Crystal record: CsRbAu2S4 (P4/m)

CsRbAu2S4 was derived from RbAuS2 (P4/mbm; itself a constructed crystal) by replacing 50% of the Rb by Cs in an ordered pattern.

How was it computed?
VASP relaxed the cell in HSE06, with PBE PAW potentials (S, Rb_sv, Cs_sv, Au), a 450 eV cutoff, Gaussian smearing of 0.02 eV, 25% exact exchange screened at 0.2 1/Å, and energies, forces and stresses corrected to twice the k-points along each axis by r2SCAN's change. A copy was also relaxed with r2SCAN (VASP) and the machine-learned potential PET-MAD-S 1.6.

Computing times, on virtual CPUs of a shared Intel Xeon server
Method | k-points | One run
HSE06 (VASP) | 2×2×4 | 6.5 min on 2 CPUs
r2SCAN (VASP) | 4×4×8 | 4.3 min on 1 CPU
HLE17 (VASP) | 4×4×8 | 3.8 min on 1 CPU
r2SCAN+rVV10 (VASP) | 4×4×8 | 4.2 min on 2 CPUs
DD-r2SCANH (VASP) | 2×2×4 | 2 min on 6 CPUs
PET-MAD-S 1.6 | n/a | under 1 s on 1 CPU
One run is the wall time to compute the 8-atom cell from scratch, at fixed geometry with those k-points, plus any analysis of its bands, orbitals and charges, which differs between methods. One run of DD-r2SCANH (VASP) leaves out the run for its permittivity. Semilocal runs correct the energies, forces and stresses of HSE06 (VASP) for a coarse k-mesh, and a single run's time leaves them out.

The formation energy's elemental references include the S8 molecule. The HSE06 k-mesh is coarse, which can put its gap about 0.05 eV off.

Where are the atoms?
data_CsRbAu2S4
_symmetry_space_group_name_H-M 'P4/m'
_symmetry_Int_Tables_number 83
_cell_length_a 8.035
_cell_length_b 8.035
_cell_length_c 3.56
_cell_angle_alpha 90
_cell_angle_beta 90
_cell_angle_gamma 90
loop_
_atom_site_label
_atom_site_fract_x
_atom_site_fract_y
_atom_site_fract_z
S1 0.3709 0.1428 0.5
Cs1 0 0 0
Rb1 0.5 0.5 0
Au1 0 0.5 0

What is known of its stability?
At 0 K, PBEsol in the program GPAW finds no imaginary vibration at the zone centre.

What does the calculation predict?
Property | Method and value
Band gap (eV) | HSE06 gives 2.12, r2SCAN gives 1.27
Formation energy (eV/atom) | HSE06 gives −0.601, r2SCAN gives −0.719, PET-MAD-S 1.6 gives −0.731
Volume per atom (Å³) | HSE06 gives 28.73, r2SCAN gives 28.18, PET-MAD-S 1.6 gives 28.15
Bulk modulus (GPa) | HSE06 gives 24, r2SCAN gives 27, PET-MAD-S 1.6 gives 28

In HSE06 the gap is indirect; the valence edge is mainly S p and Au d. Local-orbital LDA in the program SIESTA disagrees on the volume per atom, giving 25.53 Å³.